Relaxed surfaces of Nb3Si (I-4)

Miller indices refer to the conventional cell with roughly a = 10.4 Å, c = 5.2 Å. A slab's termination, or an adsorbate's site, needn't be the most stable one. Unless it was free, the lattice is the bulk crystal's, which may come from another functional.

A (110) slab (12 Nb and 4 Si atoms), relaxed in RPBE:
16
Lattice="5.1794 0 0 2.5897 7.3337 0 0 0 20.771" pbc="T T F"
Nb 5.233 3.436 7.647
Si 3.801 5.596 7.842
Nb 6.402 6.067 7.867
Nb 1.363 0.897 8.132
Si 3.943 1.31 8.347
Nb 2.546 3.555 8.989
Nb 5.207 5.028 10.241
Nb 2.589 6.601 10.176
Nb 5.207 2.306 10.53
Nb 2.589 0.733 10.595
Nb 2.546 3.779 11.782
Si 3.943 6.024 12.424
Nb 6.543 6.437 12.639
Nb 1.223 1.266 12.904
Si 3.801 1.738 12.929
Nb 5.233 3.898 13.124

A (110) slab with N added as an adsorbate (1 N, 12 Nb and 4 Si atoms), relaxed in RPBE with the first 8 atoms held:
17
Lattice="5.1794 0 0 2.5897 7.3337 0 0 0 20.771" pbc="T T F"
Nb 5.233 3.436 6.397
Si 3.801 5.596 6.592
Nb 6.402 6.067 6.617
Nb 1.363 0.897 6.882
Si 3.943 1.31 7.097
Nb 2.546 3.555 7.739
Nb 2.589 6.601 8.926
Nb 5.207 5.028 8.991
Nb 2.578 0.762 9.338
Nb 5.188 2.307 9.277
Nb 2.508 3.855 10.612
Si 3.999 6.1 11.099
Nb 6.544 6.557 11.527
Nb 1.141 1.286 11.647
Si 3.726 1.799 11.709
Nb 5.194 3.955 11.979
N 6.837 4.844 12.424

A (110) slab with Nb2 beyond the crystal's formula (50 Nb and 16 Si atoms), relaxed in r2SCAN:
66
Lattice="5.1468 0 0 0 14.5554 0 0 0 30.6584" pbc="T T F"
Nb 2.696 3.139 7.984
Nb 0.166 3.325 8.991
Si 3.754 5.406 8.987
Nb 2.635 10.566 8.96
Nb 1.217 5.915 9.104
Si 1.198 12.698 9.091
Nb 3.796 13.216 9.137
Nb 1.391 0.729 9.369
Nb 3.909 7.99 9.437
Si 3.92 1.238 9.612
Si 1.327 8.462 9.634
Nb 5.068 10.708 10.288
Nb 2.576 3.446 10.499
Nb 2.584 6.497 11.441
Nb 0.011 13.769 11.386
Nb 2.589 12.195 11.51
Nb 0.008 4.91 11.566
Nb 0.024 2.2 11.845
Nb 2.607 9.502 11.772
Nb 2.607 0.668 11.885
Nb 5.144 7.936 11.883
Nb 2.475 3.742 13.039
Nb 5.063 11.01 12.986
Si 3.937 5.945 13.61
Si 1.355 13.239 13.556
Si 1.165 9.002 14.028
Si 3.736 1.741 14.09
Nb 3.899 13.667 14.111
Nb 1.342 6.362 14.163
Nb 3.766 8.426 14.4
Nb 1.205 1.144 14.455
Nb 2.582 11.104 14.59
Nb 0.014 3.826 14.684
Nb 0.014 10.729 15.974
Nb 2.582 3.452 16.068
Nb 1.205 13.411 16.203
Nb 3.766 6.129 16.258
Nb 3.899 0.888 16.547
Nb 1.342 8.193 16.496
Si 1.165 5.554 16.63
Si 3.736 12.815 16.568
Si 3.937 8.61 17.048
Si 1.355 1.316 17.102
Nb 2.475 10.813 17.619
Nb 5.063 3.546 17.672
Nb 5.144 6.62 18.775
Nb 0.024 12.355 18.813
Nb 2.607 13.887 18.773
Nb 2.607 5.053 18.886
Nb 2.589 2.361 19.148
Nb 0.008 9.645 19.092
Nb 2.584 8.058 19.218
Nb 0.011 0.786 19.273
Nb 2.576 11.109 20.16
Nb 5.068 3.847 20.371
Si 1.327 6.093 21.024
Si 3.92 13.317 21.047
Nb 3.909 6.565 21.222
Nb 1.391 13.827 21.289
Nb 3.796 1.339 21.522
Si 1.198 1.857 21.568
Nb 1.217 8.641 21.554
Nb 2.635 3.99 21.699
Si 3.754 9.149 21.671
Nb 0.166 11.23 21.668
Nb 2.696 11.417 22.674

A (110) slab with Nb2 beyond the crystal's formula (26 Nb and 8 Si atoms), relaxed in r2SCAN:
34
Lattice="5.1468 0 0 2.5734 7.2777 0 0 0 30.6584" pbc="T T F"
Nb 2.628 3.078 7.972
Nb 5.274 3.271 8.945
Si 3.729 5.359 8.955
Nb 6.341 5.879 9.088
Nb 1.353 0.661 9.364
Si 3.888 1.179 9.584
Nb 2.559 3.405 10.478
Nb 2.612 6.471 11.386
Nb 5.157 4.897 11.535
Nb 5.155 2.166 11.805
Nb 2.61 0.638 11.88
Nb 2.473 3.722 13.001
Si 3.932 5.943 13.581
Si 3.741 1.729 14.067
Nb 6.485 6.372 14.129
Nb 1.209 1.138 14.432
Nb 5.169 3.819 14.631
Nb 2.595 3.459 16.028
Nb 3.783 6.14 16.227
Nb 3.912 0.906 16.529
Si 6.315 5.549 16.591
Si 1.359 1.335 17.078
Nb 5.047 3.556 17.657
Nb 5.183 6.64 18.778
Nb 2.582 5.112 18.853
Nb 2.584 2.381 19.123
Nb 5.185 0.807 19.272
Nb 5.132 3.873 20.181
Si 6.462 6.098 21.075
Nb 3.927 6.617 21.295
Nb 3.767 1.399 21.57
Si 1.155 1.918 21.703
Nb 2.701 4.006 21.714
Nb 5.201 4.199 22.687

A (110) slab with Nb2Si2 beyond the crystal's formula (20 Nb and 8 Si atoms), relaxed in r2SCAN:
28
Lattice="5.1468 0 0 2.5734 7.2777 0 0 0 26.7295" pbc="T T F"
Nb 5.03 4.003 7.888
Si 6.605 6.047 7.873
Si 1.228 1.824 8.324
Nb 3.976 6.493 8.563
Nb 3.843 1.201 8.81
Nb 2.529 3.887 9.17
Nb 5.185 3.41 10.528
Nb 6.369 6.131 10.538
Nb 1.328 0.867 10.851
Si 3.768 5.559 11.035
Si 3.927 1.284 11.445
Nb 2.543 3.531 12.063
Nb 2.535 6.601 13.165
Nb 5.201 4.971 13.267
Nb 5.201 2.307 13.462
Nb 2.535 0.677 13.565
Nb 2.543 3.747 14.666
Si 3.927 5.993 15.284
Si 3.768 1.719 15.694
Nb 6.475 6.411 15.878
Nb 1.223 1.147 16.192
Nb 5.185 3.868 16.201
Nb 2.529 3.391 17.56
Nb 3.843 6.076 17.92
Nb 3.976 0.785 18.167
Si 6.375 5.454 18.405
Nb 5.03 3.274 18.842
Si 1.458 1.231 18.856

A (110) slab with NbSi3 beyond the crystal's formula (22 Nb and 10 Si atoms), relaxed in r2SCAN:
32
Lattice="5.1468 0 0 2.5734 7.2777 0 0 0 28.0123" pbc="T T F"
Si 3.786 5.339 7.767
Nb 6.36 5.809 7.864
Nb 1.373 0.668 8.124
Si 5.242 3.255 8.125
Si 3.94 1.142 8.264
Nb 2.548 3.357 8.994
Nb 2.618 6.442 10.057
Nb 5.167 4.891 10.252
Nb 2.623 0.623 10.557
Nb 5.184 2.139 10.576
Nb 2.5 3.701 11.677
Si 3.918 5.937 12.267
Si 3.72 1.725 12.772
Nb 6.464 6.384 12.784
Nb 1.192 1.136 13.103
Nb 5.15 3.82 13.331
Nb 2.577 3.457 14.682
Nb 3.765 6.142 14.91
Nb 3.89 0.894 15.228
Si 6.294 5.553 15.241
Si 1.345 1.34 15.745
Nb 5.073 3.576 16.335
Nb 2.611 5.139 17.436
Nb 5.197 6.654 17.455
Nb 2.593 2.387 17.76
Nb 5.192 0.835 17.955
Nb 5.121 3.921 19.018
Si 6.514 6.136 19.748
Si 2.669 4.023 19.888
Nb 3.947 6.61 19.889
Nb 3.787 1.469 20.148
Si 1.213 1.939 20.245

A (110) slab with Nb8 beyond the crystal's formula (50 Nb and 14 Si atoms), relaxed in r2SCAN:
64
Lattice="5.1468 0 0 0 14.5554 0 0 0 28.0123" pbc="T T F"
Nb 1.285 12.626 7.283
Nb 0.111 3.33 7.684
Nb 2.677 10.653 7.671
Nb 3.878 13.3 7.739
Si 3.793 5.475 7.821
Nb 1.232 5.959 7.849
Nb 1.344 0.655 8.067
Nb 3.969 8.069 8.129
Si 3.913 1.256 8.345
Si 1.384 8.51 8.366
Nb 2.506 3.472 8.99
Nb 5.108 10.766 9.015
Nb 2.57 6.51 10.129
Nb 5.129 13.778 10.143
Nb 0.013 4.91 10.233
Nb 2.564 12.225 10.208
Nb 0.061 2.239 10.493
Nb 2.618 9.538 10.527
Nb 2.558 0.656 10.554
Nb 0.01 7.926 10.567
Nb 2.489 3.724 11.685
Nb 5.042 10.996 11.676
Si 3.925 5.932 12.282
Si 1.353 13.202 12.283
Si 3.736 1.722 12.717
Si 1.148 9.008 12.735
Nb 1.327 6.366 12.823
Nb 3.901 13.641 12.831
Nb 1.188 1.129 13.078
Nb 3.75 8.411 13.076
Nb 0.01 3.811 13.333
Nb 2.58 11.095 13.338
Nb 2.58 3.461 14.674
Nb 0.01 10.744 14.679
Nb 3.75 6.145 14.937
Nb 1.188 13.426 14.935
Nb 3.901 0.915 15.181
Nb 1.327 8.189 15.19
Si 1.148 5.547 15.277
Si 3.736 12.834 15.295
Si 1.353 1.353 15.729
Si 3.925 8.624 15.73
Nb 5.042 3.559 16.336
Nb 2.489 10.831 16.327
Nb 0.01 6.63 17.446
Nb 2.618 5.017 17.486
Nb 0.061 12.316 17.52
Nb 2.558 13.899 17.458
Nb 2.564 2.33 17.805
Nb 0.013 9.646 17.779
Nb 5.129 0.778 17.869
Nb 2.57 8.045 17.883
Nb 5.108 3.789 18.997
Nb 2.506 11.084 19.023
Si 1.384 6.046 19.647
Si 3.913 13.3 19.667
Nb 3.969 6.486 19.884
Nb 1.344 13.9 19.946
Nb 1.232 8.596 20.163
Si 3.793 9.081 20.191
Nb 3.878 1.255 20.273
Nb 2.677 3.902 20.341
Nb 0.111 11.225 20.329
Nb 1.285 1.93 20.729

A (110) slab (42 Nb and 14 Si atoms), relaxed in r2SCAN:
56
Lattice="5.1468 0 0 0 14.5554 0 0 0 26.7295" pbc="T T F"
Nb 2.401 10.82 7.647
Nb 3.721 12.825 7.838
Si 1.628 1.297 7.924
Si 3.951 8.621 7.888
Nb 0.032 3.324 8.001
Si 1.262 5.577 8.363
Nb 1.37 8.206 8.529
Nb 4.133 0.982 8.68
Nb 1.245 13.367 8.746
Nb 3.859 6.187 8.799
Nb 5.044 10.707 9.099
Nb 2.62 3.541 9.319
Nb 2.538 11.103 10.391
Nb 1.281 1.198 10.586
Nb 0.039 3.828 10.646
Nb 3.744 8.378 10.578
Nb 3.911 13.591 10.637
Nb 1.31 6.416 10.912
Si 1.133 9.016 10.991
Si 3.826 1.628 11.224
Si 3.883 5.938 11.434
Si 1.347 13.272 11.36
Nb 5.046 11.053 12.003
Nb 2.522 3.707 12.174
Nb 5.107 7.962 13.147
Nb 2.586 9.563 13.212
Nb 2.486 0.631 13.292
Nb 2.619 12.214 13.337
Nb 0.046 2.341 13.393
Nb 5.06 13.925 13.437
Nb 0.013 4.992 13.517
Nb 2.533 6.593 13.583
Nb 5.095 10.848 14.555
Nb 2.472 3.503 14.726
Si 1.31 8.617 15.296
Si 3.92 1.284 15.37
Si 1.252 12.927 15.506
Si 3.706 5.539 15.738
Nb 3.883 8.14 15.817
Nb 1.338 0.964 16.093
Nb 2.613 10.728 16.083
Nb 3.854 13.357 16.143
Nb 1.17 6.178 16.152
Nb 5.111 3.452 16.339
Nb 0.046 11.014 17.41
Nb 2.471 3.848 17.63
Nb 1.286 8.368 17.93
Nb 3.819 1.188 17.983
Nb 1.559 13.573 18.049
Nb 3.944 6.349 18.201
Si 3.836 8.978 18.367
Nb 2.605 11.231 18.728
Si 1.378 5.934 18.841
Si 4.201 13.258 18.805
Nb 1.147 1.73 18.892
Nb 4.974 3.735 19.083

A (110) slab with Nb10 beyond the crystal's formula (58 Nb and 16 Si atoms), relaxed in r2SCAN:
74
Lattice="5.1468 0 0 0 14.5554 0 0 0 31.9412" pbc="T T F"
Nb 0.017 10.875 7.582
Nb 0.032 13.632 8.661
Nb 5.144 4.758 8.813
Nb 2.635 9.687 8.809
Nb 2.652 12.155 8.781
Nb 2.485 0.445 8.943
Nb 0.059 2.377 8.911
Nb 2.462 6.895 8.888
Nb 5.077 7.726 8.885
Nb 2.536 3.679 9.72
Nb 0.007 10.886 10.015
Si 3.825 5.692 10.835
Si 1.333 13.062 10.819
Si 3.692 1.701 10.945
Si 1.335 8.77 10.866
Nb 1.166 1.057 11.244
Nb 3.898 13.607 11.237
Nb 1.278 6.202 11.279
Nb 3.901 8.274 11.334
Nb 2.631 10.943 11.797
Nb 0.042 3.657 11.907
Nb 2.613 3.62 12.792
Nb 0.048 10.884 12.949
Nb 3.886 1.044 13.417
Nb 3.856 6.201 13.396
Nb 1.308 8.278 13.413
Nb 1.266 13.523 13.376
Si 1.275 5.687 13.834
Si 3.835 12.992 13.803
Si 1.298 1.541 13.861
Si 3.889 8.764 13.908
Nb 5.087 3.622 14.75
Nb 2.515 10.897 14.68
Nb 5.117 6.722 15.935
Nb 0.048 12.19 15.946
Nb 5.126 0.594 15.987
Nb 2.622 2.366 15.995
Nb 2.628 4.886 15.952
Nb 2.543 7.833 16.006
Nb 0.054 9.669 15.989
Nb 2.552 13.962 15.954
Nb 2.514 10.934 17.191
Nb 5.088 3.659 17.261
Si 1.315 5.791 18.033
Si 1.261 1.563 18.138
Si 3.848 8.868 18.107
Si 3.872 13.015 18.081
Nb 3.881 6.277 18.528
Nb 1.283 8.354 18.545
Nb 1.313 13.512 18.525
Nb 3.839 1.032 18.565
Nb 2.621 3.671 18.992
Nb 0.04 10.935 19.15
Nb 2.615 10.899 20.035
Nb 0.058 3.612 20.145
Nb 1.327 6.282 20.607
Nb 1.325 0.949 20.704
Nb 3.851 8.354 20.662
Nb 3.739 13.499 20.697
Si 1.119 12.854 20.996
Si 3.906 1.493 21.122
Si 3.908 5.786 21.075
Si 1.251 8.863 21.106
Nb 2.58 3.669 21.926
Nb 5.11 10.876 22.221
Nb 2.632 12.178 23.03
Nb 5.059 14.11 22.998
Nb 0.062 4.868 23.132
Nb 2.504 6.829 23.056
Nb 5.036 7.66 23.053
Nb 2.57 9.798 23.128
Nb 0.078 2.4 23.16
Nb 2.605 0.923 23.28
Nb 2.591 3.681 24.359

A (130) slab (48 Nb and 16 Si atoms), relaxed in r2SCAN:
64
Lattice="5.1468 0 0 2.5734 16.2734 0 0 0 27.1406" pbc="T T F"
Si 3.776 7.689 7.335
Nb 2.371 5.516 7.601
Nb 6.344 8.074 7.582
Nb 2.34 2.31 7.779
Si 4.076 15.923 8.079
Nb 5.205 3.589 8.266
Nb 5.05 13.451 8.491
Nb 3.949 9.993 8.589
Nb 6.622 15.991 8.87
Si 6.531 10.23 9.044
Nb 5.109 6.097 9.134
Nb 2.647 12.516 9.304
Si 3.776 2.138 9.92
Nb 2.477 4.433 9.936
Nb 2.561 7.697 9.862
Nb 1.239 1.472 10.017
Nb 3.886 14.827 10.57
Nb 5.13 11.875 10.731
Si 6.413 14.155 10.731
Nb 5.158 8.709 10.777
Nb 2.64 10.175 11.446
Nb 5.149 3.729 11.456
Si 3.958 6.129 11.454
Nb 3.908 0.294 11.719
Nb 1.36 6.201 12.112
Si 1.371 0.409 12.44
Nb 2.665 12.609 12.446
Nb 2.598 2.799 12.476
Nb 5.151 14.133 13.104
Si 6.34 8.627 13.159
Nb 5.098 10.894 13.175
Nb 3.782 7.959 13.266
Nb 3.782 5.06 13.874
Nb 5.098 2.124 13.966
Si 1.193 4.392 13.981
Nb 2.578 15.159 14.037
Nb 2.665 0.41 14.695
Nb 2.598 10.22 14.665
Si 6.518 12.61 14.701
Nb 1.36 6.818 15.028
Nb 3.908 12.725 15.422
Nb 2.64 2.843 15.695
Si 3.958 6.89 15.687
Nb 5.149 9.289 15.684
Nb 5.13 1.144 16.41
Nb 5.158 4.309 16.364
Si 3.84 15.137 16.41
Nb 6.459 14.465 16.571
Nb 6.385 11.546 17.123
Nb 2.477 8.586 17.204
Si 3.776 10.881 17.221
Nb 2.561 5.322 17.279
Nb 2.647 0.502 17.837
Nb 5.109 6.922 18.006
Si 1.384 2.789 18.097
Nb 4.049 13.302 18.27
Nb 3.949 3.026 18.552
Nb 7.624 15.841 18.65
Nb 5.205 9.43 18.874
Si 6.649 13.369 19.062
Nb 2.34 10.709 19.362
Nb 2.371 7.503 19.54
Nb 1.197 4.945 19.559
Si 3.776 5.33 19.806
